Relaxed surfaces of Ni2PbSb3Nd4 (Cmm2)

Miller indices refer to the conventional cell with roughly a = 9.2 Å, b = 9.0 Å, c = 6.6 Å. A slab's termination, or an adsorbate's site, needn't be the most stable one. Unless it was free, the lattice is the bulk crystal's, which may come from another functional.

A (001) slab (8 Nd, 4 Ni, 2 Pb and 6 Sb atoms), relaxed in RPBE with the first 12 atoms held:
20
Lattice="6.5021 0 0 -0.1488 6.5004 0 0 0 25.8904" pbc="T T F"
Nd 3.251 0 6.611
Nd -0.074 3.25 6.611
Pb 0 0 6.736
Sb 3.177 3.25 6.857
Ni 4.801 1.663 8.372
Ni 1.552 4.838 8.372
Sb 3.251 0 9.825
Sb -0.074 3.25 9.825
Nd 0 0 10.143
Nd 3.177 3.25 10.234
Nd 3.251 0 13.156
Nd -0.074 3.25 13.156
Pb 0 0 13.456
Sb 3.177 3.25 13.528
Ni 4.807 1.657 15.033
Ni 1.547 4.843 15.033
Sb 3.251 0 16.525
Sb -0.074 3.25 16.525
Nd 0 0 16.691
Nd 3.177 3.25 16.739

A (001) slab with H added as an adsorbate (1 H, 8 Nd, 4 Ni, 2 Pb and 6 Sb atoms), relaxed in RPBE with the first 12 atoms held:
21
Lattice="6.5021 0 0 -0.1488 6.5004 0 0 0 25.8904" pbc="T T F"
Nd 3.177 3.25 6.63
Nd 0 0 6.671
Sb 3.251 0 6.853
Sb -0.074 3.25 6.853
Ni 4.807 1.657 8.342
Ni 1.547 4.843 8.342
Sb 3.177 3.25 9.837
Pb 0 0 9.896
Nd 3.251 0 10.234
Nd -0.074 3.25 10.234
Nd 0 0 13.248
Nd 3.177 3.25 13.156
Sb 3.26 0.005 13.547
Sb -0.07 3.259 13.547
Ni 4.851 1.644 15.04
Ni 1.532 4.888 15.04
Sb 3.089 3.16 16.51
Pb 0.242 0.251 16.609
Nd 6.32 3.415 16.768
Nd 3.271 6.397 16.768
H 5.275 5.396 17.474

A (001) slab with H added as an adsorbate (1 H, 8 Nd, 4 Ni, 2 Pb and 6 Sb atoms), relaxed in RPBE with the first 12 atoms held:
21
Lattice="6.5021 0 0 -0.1488 6.5004 0 0 0 25.8904" pbc="T T F"
Nd 3.251 0 6.611
Nd -0.074 3.25 6.611
Pb 0 0 6.736
Sb 3.177 3.25 6.857
Ni 4.801 1.663 8.372
Ni 1.552 4.838 8.372
Sb 3.251 0 9.825
Sb -0.074 3.25 9.825
Nd 0 0 10.143
Nd 3.177 3.25 10.234
Nd 3.251 0 13.156
Nd -0.074 3.25 13.156
Pb -0.148 6.491 13.473
Sb 3.183 3.244 13.553
Ni 4.785 1.622 15.103
Ni 1.616 4.851 15.103
Sb 3.295 6.342 16.445
Sb 6.386 3.31 16.546
Nd 0.115 0.073 16.7
Nd 3.125 3.155 16.777
H 2.208 1.01 17.403

A (001) slab with CH3 added as an adsorbate (1 C, 3 H, 8 Nd, 4 Ni, 2 Pb and 6 Sb atoms), relaxed in RPBE with the first 12 atoms held:
24
Lattice="6.5021 0 0 -0.1488 6.5004 0 0 0 25.8904" pbc="T T F"
Nd 3.177 3.25 6.63
Nd 0 0 6.671
Sb 3.251 0 6.853
Sb -0.074 3.25 6.853
Ni 4.807 1.657 8.342
Ni 1.547 4.843 8.342
Sb 3.177 3.25 9.837
Pb 0 0 9.896
Nd 3.251 0 10.234
Nd -0.074 3.25 10.234
Nd 0 0 13.248
Nd 3.177 3.25 13.156
Sb 6.419 3.236 13.565
Sb 3.089 6.492 13.565
Ni 4.83 1.578 15.064
Ni 1.468 4.864 15.063
Sb 3.247 3.322 16.476
Pb 6.008 6.147 16.561
Nd 2.98 0.111 16.808
Nd 0.043 2.982 16.81
C 0.952 0.984 18.652
H 1.689 1.774 18.903
H 1.272 0.054 19.154
H 0.002 1.233 19.157

A (001) slab with CH3 added as an adsorbate (1 C, 3 H, 8 Nd, 4 Ni, 2 Pb and 6 Sb atoms), relaxed in RPBE with the first 12 atoms held:
24
Lattice="6.5021 0 0 -0.1488 6.5004 0 0 0 25.8904" pbc="T T F"
Nd 3.251 0 6.611
Nd -0.074 3.25 6.611
Pb 0 0 6.736
Sb 3.177 3.25 6.857
Ni 4.801 1.663 8.372
Ni 1.552 4.838 8.372
Sb 3.251 0 9.825
Sb -0.074 3.25 9.825
Nd 0 0 10.143
Nd 3.177 3.25 10.234
Nd 3.251 0 13.156
Nd -0.074 3.25 13.156
Pb 6.501 0.001 13.618
Sb 3.175 3.25 13.562
Ni 4.779 1.681 15.059
Ni 1.571 4.817 15.057
Sb 3.243 0.003 16.46
Sb 6.423 3.255 16.459
Nd 3.173 3.252 16.817
Nd 6.49 0.007 17.12
C 6.432 0.044 19.607
H 0.943 0.176 20.031
H 5.805 0.86 20.011
H 5.885 5.599 20.017

A (001) slab (8 Nd, 4 Ni, 2 Pb and 6 Sb atoms), relaxed in RPBE with the first 12 atoms held:
20
Lattice="6.5021 0 0 -0.1488 6.5004 0 0 0 25.8904" pbc="T T F"
Nd 3.177 3.25 6.63
Nd 0 0 6.671
Sb 3.251 0 6.853
Sb -0.074 3.25 6.853
Ni 4.807 1.657 8.342
Ni 1.547 4.843 8.342
Sb 3.177 3.25 9.837
Pb 0 0 9.896
Nd 3.251 0 10.234
Nd -0.074 3.25 10.234
Nd 0 0 13.248
Nd 3.177 3.25 13.156
Sb 6.426 3.248 13.531
Sb 3.1 6.498 13.531
Ni 4.796 1.659 15.006
Ni 1.549 4.833 15.006
Sb 3.173 3.246 16.517
Pb 6.343 6.49 16.623
Nd 6.424 3.241 16.756
Nd 3.093 6.497 16.756
